Relaxed surfaces of Mn13Ga5Cu6Te24 (C222)

Miller indices refer to the conventional cell with roughly a = 12.3 Å, b = 12.2 Å, c = 18.5 Å. A slab's termination, or an adsorbate's site, needn't be the most stable one. Unless it was free, the lattice is the bulk crystal's, which may come from another functional.

A (110) slab (12 Cu, 10 Ga, 26 Mn and 48 Te atoms, net moment 8.2 μB), relaxed in r2SCAN+rVV10 with the first 48 atoms held:
96
Lattice="8.6068 0 0 0 18.6558 0 0 0 29.4804" pbc="T T F"
Mn 8.575 0 11.508
Te 2.139 4.4 11.48
Te 6.404 4.4 11.537
Mn 8.575 6.019 11.508
Mn 4.272 6.058 11.508
Te 2.105 10.978 11.505
Te 6.439 10.978 11.512
Mn 4.272 12.585 11.508
Mn 8.575 12.636 11.508
Te 2.194 17.163 11.453
Cu 4.272 18.645 11.508
Te 6.35 17.163 11.563
Te 4.329 1.474 13.609
Te 4.269 7.706 13.648
Te 8.564 7.678 13.645
Mn 6.427 9.328 13.649
Ga 2.142 15.723 13.648
Te 8.512 1.493 13.734
Ga 2.1 2.933 13.69
Cu 6.422 2.962 13.679
Mn 2.103 9.328 13.65
Te 4.305 14.202 13.668
Te 8.538 14.256 13.679
Cu 6.397 15.694 13.654
Te 6.46 17.182 15.747
Ga 4.256 0 15.812
Cu 8.559 0.011 15.812
Te 6.4 4.454 15.771
Mn 4.256 6.093 15.812
Mn 8.559 6.071 15.812
Te 2.093 10.95 15.817
Te 6.419 10.95 15.807
Mn 4.256 12.563 15.812
Mn 8.559 12.597 15.812
Te 2.112 4.454 15.853
Te 2.052 17.182 15.877
Te 0 1.493 17.89
Ga 6.412 2.933 17.934
Cu 2.09 2.962 17.945
Te 8.58 14.256 17.945
Te 4.183 1.474 18.015
Te 4.243 7.706 17.975
Te 8.555 7.678 17.979
Mn 2.085 9.328 17.975
Mn 6.409 9.328 17.973
Te 4.207 14.202 17.956
Cu 2.115 15.694 17.97
Ga 6.37 15.723 17.975
Te 2.136 4.247 6.762
Te 6.488 10.688 6.968
Te 2.172 10.812 7.006
Te 2.049 17.142 7.041
Te 6.401 4.348 7.183
Te 6.417 17.073 7.186
Ga 4.179 18.218 7.872
Cu 8.552 18.235 7.871
Mn 4.391 11.907 8.003
Mn 8.598 11.92 8.013
Mn 0.164 5.291 8.124
Mn 4.062 5.316 8.169
Cu 2.119 3.259 9.124
Cu 2.177 15.844 9.241
Ga 6.461 2.893 9.321
Mn 6.431 9.322 9.283
Mn 2.096 9.372 9.269
Te 0.083 14.259 9.333
Te 0.109 1.576 9.356
Te 4.239 7.714 9.38
Te 8.587 7.673 9.374
Te 4.218 14.219 9.357
Ga 6.441 15.651 9.412
Te 4.15 1.574 9.503
Te 2.128 4.497 19.995
Te 2.141 17.266 19.977
Te 6.395 4.434 20.094
Te 2.053 11.018 20.104
Te 6.375 10.968 20.148
Te 6.29 17.177 20.139
Cu 4.252 0.091 20.209
Mn 8.475 0.089 20.217
Mn 4.287 6.13 20.227
Mn 8.537 6.09 20.223
Mn 4.242 12.645 20.211
Mn 8.483 12.679 20.192
Mn 1.994 8.693 21.466
Mn 6.313 8.66 21.523
Cu 6.441 2.438 21.637
Cu 6.39 15.149 21.622
Ga 2.079 15.28 21.613
Ga 2.186 2.508 21.68
Te 4.322 1.357 22.438
Te 8.589 1.469 22.527
Te 4.152 7.514 22.516
Te 8.487 7.484 22.513
Te 4.229 14.149 22.46
Te 8.539 14.151 22.469

A (110) slab (12 Cu, 10 Ga, 26 Mn and 48 Te atoms, net moment 8.1 μB), relaxed in r2SCAN+rVV10 with the first 48 atoms held:
96
Lattice="8.6068 0 0 0 18.6558 0 0 0 29.4485" pbc="T T F"
Te 6.46 17.182 11.433
Ga 4.256 0 11.498
Cu 8.559 0.011 11.498
Te 2.112 4.454 11.539
Te 6.4 4.454 11.457
Mn 4.256 6.093 11.498
Mn 8.559 6.071 11.498
Te 2.093 10.95 11.504
Te 6.419 10.95 11.493
Mn 4.256 12.563 11.498
Mn 8.559 12.597 11.498
Te 2.052 17.182 11.563
Te 0 1.493 13.577
Ga 6.412 2.933 13.62
Cu 2.09 2.962 13.632
Te 4.207 14.202 13.643
Te 8.58 14.256 13.631
Te 4.183 1.474 13.702
Te 4.243 7.706 13.662
Te 8.555 7.678 13.665
Mn 2.085 9.328 13.662
Mn 6.409 9.328 13.66
Cu 2.115 15.694 13.656
Ga 6.37 15.723 13.662
Te 2.162 17.163 15.747
Mn 8.544 0 15.802
Te 2.108 4.4 15.773
Te 6.373 4.4 15.83
Mn 8.544 6.019 15.802
Mn 4.24 6.058 15.802
Te 2.073 10.978 15.798
Te 6.407 10.978 15.805
Mn 4.24 12.585 15.802
Mn 8.544 12.636 15.802
Cu 4.24 18.645 15.802
Te 6.318 17.163 15.857
Te 4.297 1.474 17.902
Te 4.237 7.706 17.942
Te 8.532 7.678 17.938
Mn 2.071 9.328 17.944
Mn 6.395 9.328 17.942
Ga 2.111 15.723 17.942
Cu 6.365 15.694 17.947
Te 8.48 1.493 18.027
Ga 2.068 2.933 17.983
Cu 6.39 2.962 17.972
Te 4.273 14.202 17.961
Te 8.507 14.256 17.972
Te 6.378 4.2 6.793
Te 2.18 10.733 6.954
Te 6.511 10.831 6.976
Te 6.376 17.283 7.077
Te 2.107 4.31 7.207
Te 2.03 17.114 7.233
Cu 4.212 18.177 7.852
Mn 4.322 11.939 7.953
Mn 0.092 11.981 7.974
Mn 8.348 5.273 8.145
Mn 4.447 5.3 8.171
Mn 8.413 17.766 8.658
Cu 6.366 3.249 9.172
Mn 6.422 9.377 9.235
Cu 6.466 15.889 9.186
Te 4.276 7.718 9.346
Te 8.538 7.688 9.339
Mn 2.097 9.332 9.25
Ga 2.248 15.659 9.346
Te 4.349 1.531 9.355
Ga 2.073 2.89 9.371
Te 4.456 14.224 9.359
Te 8.57 14.274 9.377
Te 8.392 1.615 9.495
Te 6.416 4.54 19.993
Te 6.469 17.265 19.958
Te 2.107 4.48 20.114
Te 2.053 10.96 20.129
Te 6.363 11.012 20.083
Te 1.959 17.204 20.128
Ga 4.179 18.619 20.078
Mn 4.231 6.151 20.213
Mn 8.591 6.153 20.223
Mn 4.174 12.649 20.216
Mn 8.541 12.656 20.193
Cu 8.537 0.197 20.252
Mn 1.997 8.674 21.536
Mn 6.304 8.712 21.48
Ga 6.517 2.504 21.601
Cu 2.097 15.188 21.621
Ga 6.349 15.27 21.62
Cu 2.076 2.492 21.659
Te 4.254 1.37 22.296
Te 8.53 14.179 22.434
Te 0 1.406 22.515
Te 4.182 7.515 22.52
Te 8.451 7.516 22.527
Te 4.213 14.146 22.484

A (111) slab (12 Cu, 10 Ga, 26 Mn and 48 Te atoms, net moment 7.8 μB), relaxed in r2SCAN+rVV10 with the first 44 atoms held:
96
Lattice="8.6068 0 0 0.0316 20.5455 0 0 0 29.9238" pbc="T T F"
Cu 2.122 16.933 11.701
Ga 6.443 16.912 11.678
Te 2.194 12.002 11.755
Te 6.35 11.956 11.855
Cu 4.272 13.325 12.426
Mn 8.575 13.334 12.431
Te 4.305 8.386 12.526
Te 8.538 8.43 12.558
Te 2.093 4.533 13.115
Te 6.419 4.537 13.106
Cu 6.397 9.746 13.138
Ga 2.142 9.775 13.145
Te 4.243 0.683 13.715
Te 8.555 0.656 13.707
Mn 4.256 5.999 13.786
Mn 8.559 6.03 13.8
Te 2.139 17.342 14.248
Te 6.404 17.318 14.3
Mn 2.085 2.156 14.395
Mn 6.409 2.156 14.393
Te 4.329 13.793 14.955
Mn 4.272 18.836 14.969
Mn 8.575 18.8 14.952
Te 8.512 13.758 15.077
Ga 2.1 15.084 15.64
Cu 6.422 15.115 15.642
Te 6.46 10.22 15.662
Te 2.052 10.166 15.78
Ga 4.256 11.532 16.338
Cu 8.559 11.541 16.343
Te 4.207 6.589 16.42
Te 8.58 6.643 16.432
Te 2.073 2.759 17.026
Te 6.407 2.756 17.033
Cu 2.115 7.939 17.057
Ga 6.37 7.962 17.074
Te 4.269 19.435 17.602
Te 8.564 19.411 17.587
Mn 4.24 4.217 17.703
Mn 8.544 4.263 17.724
Te 2.112 15.559 18.241
Te 6.4 15.593 18.167
Mn 2.071 0.362 18.283
Mn 6.395 0.362 18.282
Te 4.241 17.105 7.238
Te 8.507 17.168 7.162
Te 6.419 13.615 7.847
Te 1.984 13.564 8.079
Cu 6.395 17.915 8.298
Ga 2.028 17.91 8.365
Te 4.139 10.128 8.515
Te 8.486 10.105 8.461
Cu 8.513 14.998 8.542
Ga 4.229 14.834 8.624
Te 2.065 6.412 8.983
Te 6.385 6.524 9.1
Cu 2.002 11.311 9.28
Ga 6.341 11.386 9.266
Te 8.604 2.645 9.595
Te 4.326 2.661 9.588
Mn 4.158 7.794 9.858
Mn 8.588 7.812 9.879
Mn 6.475 4.113 10.346
Mn 2.162 4.08 10.352
Te 6.431 19.258 10.43
Te 2.138 19.285 10.566
Mn 4.291 0.382 10.948
Mn 8.526 0.363 10.944
Te 0.033 15.614 11.053
Te 4.219 15.55 11.201
Mn 0.214 9.444 18.282
Te 4.15 11.951 18.948
Te 0.092 12.083 18.889
Mn 4.262 17.034 18.895
Mn 8.553 17.011 18.891
Ga 2.439 5.717 19.11
Cu 4.367 9.48 19.421
Ga 6.422 13.199 19.49
Te 6.611 8.376 19.629
Mn 4.125 2.061 19.716
Mn 8.389 2.091 19.666
Te 2.213 8.279 19.743
Cu 6.675 5.841 19.796
Cu 2.124 13.448 19.797
Mn 6.252 18.723 20.243
Mn 1.932 18.772 20.259
Te 0.203 4.644 20.388
Te 4.551 4.616 20.437
Te 6.312 0.833 20.922
Te 1.977 0.867 20.909
Mn 0.131 14.881 21.268
Mn 4.014 14.943 21.259
Te 8.454 17.606 21.511
Te 4.105 17.658 21.518
Te 6.356 13.767 22.01
Te 2.099 13.553 22.372

A (112) slab (12 Cu, 10 Ga, 26 Mn and 48 Te atoms, net moment 9.1 μB), relaxed in r2SCAN+rVV10 with the first 36 atoms held:
96
Lattice="8.6068 0 0 0.0633 25.384 0 0 0 26.7838" pbc="T T F"
Te 2.194 6.814 11.296
Mn 4.256 0.478 11.38
Mn 8.559 0.504 11.404
Te 6.35 6.74 11.377
Te 0.032 10.481 11.726
Te 4.214 10.382 11.806
Cu 6.397 4.243 11.918
Ga 2.142 4.268 11.933
Te 2.143 14.038 12.237
Te 6.432 14.094 12.177
Cu 4.272 7.867 12.342
Mn 8.575 7.875 12.349
Ga 6.443 11.51 12.735
Cu 2.122 11.523 12.763
Te 4.301 17.923 12.822
Te 8.595 17.905 12.801
Mn 4.288 15.271 13.318
Mn 8.591 15.254 13.303
Te 2.137 21.782 13.466
Te 6.47 21.777 13.471
Mn 2.134 19.114 13.924
Mn 6.459 19.115 13.922
Te 4.207 0.229 14.068
Te 8.58 0.276 14.096
Te 6.46 3.917 14.464
Te 2.052 3.829 14.56
Mn 4.303 22.96 14.558
Mn 8.607 22.998 14.593
Te 4.329 7.534 14.892
Te 8.512 7.463 14.997
Cu 2.115 1.316 15.09
Ga 6.37 1.333 15.113
Te 2.139 11.128 15.312
Te 6.404 11.089 15.354
Ga 4.256 4.956 15.512
Cu 8.559 4.964 15.519
Te 2.147 2.656 6.881
Te 6.452 2.805 6.941
Te 4.181 6.638 7.538
Te 8.538 6.576 7.536
Mn 4.262 4.005 7.944
Mn 0.089 3.965 7.974
Te 6.434 9.937 8.12
Te 2.006 9.895 8.18
Te 0.056 13.371 8.44
Te 4.387 13.409 8.551
Cu 2.043 7.387 8.757
Ga 6.372 7.38 8.764
Te 6.598 16.833 9.005
Te 2.257 16.989 8.98
Ga 4.228 10.872 9.167
Cu 8.528 10.966 9.206
Mn 2.132 1.786 9.326
Mn 6.455 1.783 9.307
Ga 2.175 14.44 9.536
Te 0.072 20.844 9.502
Te 4.394 20.792 9.531
Cu 6.582 14.337 9.563
Mn 4.486 18.116 9.984
Mn 0.054 18.179 9.968
Te 2.175 24.663 10.325
Te 6.501 24.684 10.287
Mn 2.243 21.842 10.639
Te 4.298 3.144 10.736
Mn 6.537 21.855 10.658
Te 8.559 3.178 10.755
Mn 6.298 16.442 15.109
Mn 1.997 16.458 15.059
Mn 4.222 20.262 15.79
Mn 8.518 20.296 15.76
Ga 2.111 8.536 15.913
Te 4.16 15.059 16.031
Te 8.501 15.061 16.019
Cu 6.413 8.451 16.186
Mn 8.557 12.392 16.393
Ga 2.493 23.895 16.355
Mn 4.292 12.397 16.458
Te 2.098 18.749 16.571
Te 6.425 18.756 16.582
Mn 0.28 2.315 16.783
Cu 6.735 23.844 17.037
Te 0.26 22.52 17.249
Te 4.62 22.475 17.281
Ga 6.707 5.915 17.398
Te 2.295 0.792 17.737
Te 6.632 0.931 17.657
Cu 4.402 2.117 17.698
Mn 8.361 9.7 17.709
Mn 4.595 9.71 17.753
Te 4.361 4.61 18.097
Te 0.239 4.584 18.238
Cu 2.267 6.033 18.218
Te 2.191 8.539 18.543
Te 6.501 8.146 18.862
Te 5.065 12.045 19.043
Te 7.915 12.036 19.004

A (001) slab (6 Cu, 5 Ga, 13 Mn and 24 Te atoms, net moment 5.1 μB), relaxed in r2SCAN+rVV10 with the first 28 atoms held:
48
Lattice="8.6068 0 0 -0.0316 8.6068 0 0 0 32.9358" pbc="T T F"
Te 6.491 4.238 11.548
Te 2.084 4.368 11.548
Te 6.381 0.055 11.566
Te 2.194 8.552 11.566
Ga 2.174 2.14 13.007
Cu 6.429 2.146 13.035
Cu 2.146 6.461 13.035
Ga 6.401 6.467 13.007
Te 4.337 2.159 14.527
Te 8.57 2.171 14.473
Te 0.005 6.436 14.473
Te 4.239 6.448 14.527
Mn 0 0 16.093
Mn 4.303 0 16.144
Mn -0.016 4.303 16.132
Mn 4.288 4.303 16.166
Te 6.47 0.004 17.751
Te 2.124 4.309 17.779
Te 6.451 4.298 17.779
Te 2.105 8.603 17.751
Mn 2.134 2.142 19.401
Mn 6.459 2.14 19.401
Mn 2.116 6.467 19.401
Mn 6.441 6.465 19.401
Te 4.301 2.14 21.023
Te 4.275 6.467 21.023
Te 8.595 2.137 21.051
Te -0.02 6.47 21.051
Te 8.092 1.997 8.403
Te 0.837 6.204 8.479
Te 4.165 2.151 8.612
Te 3.689 6.503 8.56
Ga 1.759 2.127 9.463
Cu 0.11 4.063 9.946
Mn 8.529 8.345 9.969
Ga 4.307 4.376 10.054
Cu 4.295 8.496 10.057
Mn 4.449 0.014 22.737
Mn 0.031 4.324 22.722
Mn 4.419 4.293 22.704
Mn 0.02 8.592 22.742
Cu 6.844 2.139 23.143
Cu 2.648 6.453 23.206
Te 2.243 0.093 24.298
Te 2.222 4.194 24.276
Te 6.514 4.315 24.368
Te 6.53 8.581 24.397
Ga 0.74 6.439 25.477
